Relaxed surfaces of SrAl2Te4 (I422)

Miller indices refer to the conventional cell with roughly a = 8.2 Å, c = 6.7 Å. A slab's termination, or an adsorbate's site, needn't be the most stable one. Unless it was free, the lattice is the bulk crystal's, which may come from another functional.

A (100) slab (8 Al, 4 Sr and 16 Te atoms), relaxed in r2SCAN+rVV10:
28
Lattice="6.6866 0 0 0 8.3145 0 0 0 30.7418" pbc="T T F"
Te 5.077 2.638 7.619
Te 1.61 5.677 7.619
Al 3.343 4.157 8.908
Al 0 4.157 9.022
Sr 0 0 9.323
Te 1.715 2.732 10.445
Te 4.972 5.582 10.445
Te 5.019 1.447 11.895
Te 1.667 6.868 11.895
Sr 3.343 4.157 13.237
Al 0 0 13.329
Al 3.343 0 13.316
Te 1.675 1.448 14.738
Te 5.011 6.866 14.738
Te 5.019 2.709 16.004
Te 1.668 5.606 16.004
Al 0 4.157 17.425
Al 3.343 4.157 17.413
Sr 0 0 17.505
Te 1.676 2.711 18.847
Te 5.01 5.604 18.847
Te 5.058 1.425 20.297
Te 1.629 6.89 20.297
Sr 3.343 4.157 21.419
Al 3.343 0 21.719
Al 0 0 21.833
Te 1.733 1.519 23.122
Te 4.953 6.795 23.122
